Relaxed point defects in Cu2SiSe2S (Cmc21)

Each is one defect in a periodic cell, named by the atoms that it adds and removes. Nearby atoms may have rearranged, and its site needn't be the most stable one. Unless it was free, the lattice is the bulk crystal's, which may come from another functional.

One Cu vacancy (Cu23S12Se24Si12, charge -1), relaxed in r2SCAN:
71
Lattice="11.4259 0 0 0 0 -12.4493 5.7129 9.8625 -6.2247" pbc="T T T"
S 5.719 7.557 -16.507
Se 13.297 7.746 -16.307
Se 9.557 7.758 -16.314
Si 5.707 5.521 -15.666
Si 11.426 8.818 -15.672
Cu 9.703 5.463 -15.573
Cu 13.136 5.453 -15.574
Cu 15.427 8.734 -15.582
Cu 7.421 8.788 -15.597
S 11.462 2.304 -13.391
S 5.707 5.565 -13.38
S 11.433 8.862 -13.378
Se 7.629 2.117 -13.196
Se 9.561 5.43 -13.193
Se 13.302 5.405 -13.194
Se 7.583 8.701 -13.208
Se 15.281 8.694 -13.197
Se 3.811 2.041 -13.145
Si 5.725 1.083 -12.583
Si 11.426 4.324 -12.575
Si 5.725 7.621 -12.555
Cu 9.757 1.14 -12.464
Cu 4.003 4.346 -12.483
Cu 7.449 4.417 -12.461
Cu 13.163 7.699 -12.462
Cu 9.708 7.717 -12.444
S 5.725 0.997 -10.282
S 11.406 4.275 -10.289
S 5.72 7.566 -10.274
Se 1.844 1.178 -10.203
Se 9.568 1.17 -10.08
Se 3.838 4.44 -10.085
Se 7.576 4.451 -10.075
Se 13.292 7.745 -10.079
Se 9.544 7.762 -10.062
Si 11.469 2.211 -9.458
Cu 3.924 2.099 -9.382
Cu 7.451 2.14 -9.358
Cu 13.127 5.439 -9.365
Si 5.7 5.51 -9.436
Cu 9.7 5.454 -9.351
Si 11.425 8.814 -9.426
Cu 7.406 8.743 -9.287
Cu 15.42 8.733 -9.348
S 11.437 2.295 -7.153
S 5.704 5.559 -7.156
S 11.446 8.866 -7.153
Se 3.846 2.108 -6.987
Se 7.59 2.12 -6.969
Se 9.562 5.424 -6.968
Se 13.299 5.398 -6.977
Se 15.293 8.686 -6.967
Se 7.565 8.775 -6.922
Si 5.766 7.63 -6.355
Si 5.717 1.051 -6.331
Si 11.426 4.338 -6.328
Cu 9.665 7.739 -6.268
Cu 1.733 1.135 -6.214
Cu 9.719 1.134 -6.239
Cu 3.991 4.397 -6.226
Cu 7.45 4.423 -6.235
Cu 13.181 7.699 -6.244
S 5.701 0.998 -4.05
S 11.42 4.285 -4.049
Se 9.558 1.172 -3.861
Se 1.856 1.182 -3.84
Se 3.84 4.441 -3.844
Se 7.581 4.452 -3.85
Si 11.415 2.248 -3.17
Cu 3.994 2.143 -3.06
Cu 7.43 2.145 -3.131

S in place of one Cu atom (Cu23S13Se24Si12, charge +1), loosely relaxed in r2SCAN:
72
Lattice="11.4259 0 0 0 0 -12.4493 5.7129 9.8625 -6.2247" pbc="T T T"
S 5.758 7.49 -16.412
Se 9.575 7.798 -16.314
Se 13.325 7.752 -16.315
Si 11.462 8.848 -15.676
Si 5.722 5.45 -15.611
Cu 9.681 5.503 -15.578
Cu 13.147 5.462 -15.571
Cu 15.461 8.72 -15.566
Cu 7.459 8.753 -15.511
S 11.321 2.533 -13.54
S 11.453 8.902 -13.397
S 5.742 5.54 -13.345
Se 7.695 2.107 -13.191
Se 13.343 5.463 -13.202
Se 9.537 5.573 -13.197
Se 7.571 8.748 -13.154
Se 15.302 8.703 -13.202
Se 3.821 2.041 -13.135
Si 5.756 1.117 -12.587
Si 11.411 4.481 -12.643
Cu 9.847 0.954 -12.517
Cu 4.017 4.341 -12.484
Cu 7.52 4.408 -12.453
Si 5.732 7.612 -12.55
Cu 13.185 7.749 -12.497
Cu 9.712 7.829 -12.451
S 0.505 0.017 -12.046
S 5.781 1.019 -10.291
S 11.423 4.304 -10.325
S 5.73 7.561 -10.278
Se 9.624 1.154 -10.099
Se 3.848 4.482 -10.099
Se 7.59 4.464 -10.068
Se 13.288 7.744 -10.12
Se 9.57 7.775 -10.073
Se 1.98 1.214 -9.983
Cu 7.489 2.162 -9.355
Si 11.491 2.281 -9.441
Si 5.716 5.519 -9.395
Cu 9.717 5.46 -9.387
Cu 13.131 5.455 -9.381
Cu 15.397 8.737 -9.414
Cu 7.454 8.816 -9.423
Si 11.447 8.847 -9.45
Cu 4.103 2.22 -9.303
S 11.432 2.344 -7.167
S 11.476 8.915 -7.181
S 5.704 5.587 -7.122
Se 7.693 8.529 -7.089
Se 15.187 8.557 -7.083
Se 3.847 2.117 -6.957
Se 7.615 2.144 -6.979
Se 9.547 5.437 -7.008
Se 13.325 5.403 -7.007
Si 5.748 1.073 -6.332
Cu 9.741 1.142 -6.287
Si 11.427 4.393 -6.346
Cu 1.702 1.185 -6.205
Cu 4.007 4.399 -6.217
Cu 7.43 4.429 -6.227
Si 5.715 7.682 -6.21
Cu 9.84 7.672 -6.225
Cu 13.118 7.657 -6.232
S 5.731 1.026 -4.051
S 11.409 4.363 -4.094
Se 9.572 1.172 -3.917
Se 1.863 1.251 -3.84
Se 3.843 4.431 -3.843
Se 7.603 4.43 -3.848
Si 11.397 2.329 -3.262
Cu 7.482 2.136 -3.121
Cu 4.019 2.151 -3.049

Se in place of one Cu atom (Cu23S12Se25Si12, charge +1), relaxed in r2SCAN:
72
Lattice="11.4259 0 0 0 0 -12.4493 5.7129 9.8625 -6.2247" pbc="T T T"
S 5.77 7.509 -16.44
Se 13.336 7.745 -16.318
Se 9.585 7.798 -16.326
Si 11.476 8.838 -15.673
Cu 13.147 5.45 -15.591
Si 5.727 5.458 -15.626
Cu 9.676 5.515 -15.575
Cu 15.465 8.711 -15.576
Cu 7.48 8.67 -15.471
S 10.997 2.61 -13.64
S 5.735 5.538 -13.357
S 11.475 8.889 -13.394
Se 7.646 2.113 -13.192
Se 13.329 5.41 -13.219
Se 9.527 5.63 -13.186
Se 15.295 8.675 -13.212
Se 3.793 2.024 -13.132
Se 7.569 8.751 -13.121
Si 11.379 4.482 -12.659
Si 5.729 1.104 -12.588
Cu 9.796 1.013 -12.461
Cu 4.017 4.33 -12.493
Cu 7.522 4.423 -12.473
Si 5.728 7.603 -12.548
Cu 13.188 7.7 -12.487
Cu 9.73 7.859 -12.427
Se 0.701 0.273 -11.991
S 5.773 1.007 -10.294
S 11.428 4.294 -10.333
S 5.728 7.557 -10.277
Se 9.589 1.162 -10.064
Se 3.853 4.481 -10.108
Se 7.6 4.471 -10.084
Se 13.301 7.738 -10.11
Se 9.578 7.773 -10.059
Se 1.944 1.182 -9.885
Cu 7.445 2.186 -9.354
Si 11.43 2.306 -9.397
Cu 13.132 5.442 -9.386
Si 5.724 5.515 -9.414
Cu 9.728 5.453 -9.387
Cu 15.41 8.731 -9.41
Cu 7.453 8.807 -9.432
Si 11.461 8.839 -9.446
Cu 4.119 2.227 -9.324
S 11.505 8.903 -7.179
S 11.432 2.34 -7.147
S 5.717 5.557 -7.128
Se 7.721 8.483 -7.102
Se 15.287 8.618 -7.052
Se 3.85 2.114 -6.972
Se 7.61 2.146 -6.986
Se 9.559 5.423 -7.011
Se 13.333 5.416 -7.011
Si 5.749 1.064 -6.337
Cu 9.726 1.12 -6.316
Si 11.443 4.405 -6.345
Cu 1.711 1.197 -6.181
Cu 4.005 4.397 -6.218
Cu 7.453 4.421 -6.211
Si 5.76 7.62 -6.245
Cu 9.872 7.655 -6.232
Cu 13.177 7.689 -6.242
S 5.728 1.016 -4.059
S 11.401 4.357 -4.107
Se 9.555 1.146 -3.948
Se 1.861 1.253 -3.808
Se 3.849 4.428 -3.845
Se 7.608 4.425 -3.836
Si 11.368 2.31 -3.298
Cu 7.48 2.118 -3.129
Cu 4.037 2.153 -3.044

Cu in place of one Se atom (Cu25S12Se23Si12, charge -4, atomic moments summing to 0.6 μB), loosely relaxed in r2SCAN:
72
Lattice="11.4259 0 0 0 0 -12.4493 5.7129 9.8625 -6.2247" pbc="T T T"
S 5.714 7.485 -16.671
Se 9.594 7.75 -16.367
Se 13.326 7.72 -16.319
Si 5.704 5.519 -15.76
Cu 7.416 8.774 -15.789
Cu 13.183 5.393 -15.691
Cu 9.689 5.459 -15.665
Cu 15.526 8.679 -15.661
Si 11.461 8.767 -15.677
S 5.705 5.554 -13.564
Se 7.535 8.738 -13.401
S 11.444 8.851 -13.416
Se 7.552 2.132 -13.302
Se 9.578 5.398 -13.272
Se 13.284 5.383 -13.291
Se 15.333 8.647 -13.298
Se 3.768 2.029 -13.059
S 11.57 2.188 -12.656
Si 5.727 1.037 -12.589
Cu 4.009 4.418 -12.571
Cu 7.422 4.437 -12.574
Cu 13.244 7.712 -12.572
Cu 9.604 7.774 -12.577
Si 11.436 4.338 -12.515
Cu 9.523 1.165 -12.37
Si 5.75 7.535 -12.379
Cu 2.214 0.902 -11.154
Si 11.527 2.068 -10.36
S 5.755 0.956 -10.324
S 11.411 4.359 -10.312
Se 3.895 4.476 -10.158
Se 7.534 4.502 -10.175
Se 13.308 7.76 -10.164
Se 9.547 7.797 -10.14
Se 9.468 1.148 -9.982
Cu 3.883 2.045 -9.591
Cu 13.201 5.453 -9.452
Si 11.443 8.825 -9.482
Cu 7.363 2.241 -9.386
Cu 9.631 5.484 -9.449
Si 5.72 5.544 -9.298
Cu 15.264 8.872 -9.288
S 5.844 7.698 -9.183
Cu 7.75 9.032 -9.087
Cu 1.611 1.359 -8.814
Se 3.792 2.067 -7.17
S 11.436 2.355 -7.237
S 11.437 8.846 -7.185
S 5.704 5.393 -7.067
Se 9.561 5.425 -7.076
Se 13.307 5.436 -7.072
Se 7.623 2.063 -7.021
Si 5.72 7.64 -6.854
Se 15.165 8.764 -6.882
Se 7.614 8.959 -6.658
Si 5.697 1.082 -6.412
Si 11.451 4.324 -6.412
Cu 9.843 1.047 -6.323
Cu 1.641 1.101 -6.276
Cu 3.886 4.3 -6.272
Cu 7.536 4.339 -6.268
Cu 9.678 7.687 -6.324
Cu 13.121 7.666 -6.239
S 11.415 4.379 -4.238
S 5.652 0.992 -4.068
Se 9.569 1.197 -3.971
Se 1.754 1.255 -3.916
Se 3.858 4.338 -3.897
Se 7.592 4.42 -3.903
Cu 7.458 2.086 -3.266
Cu 3.846 2.014 -3.048
Si 11.333 2.439 -3.035
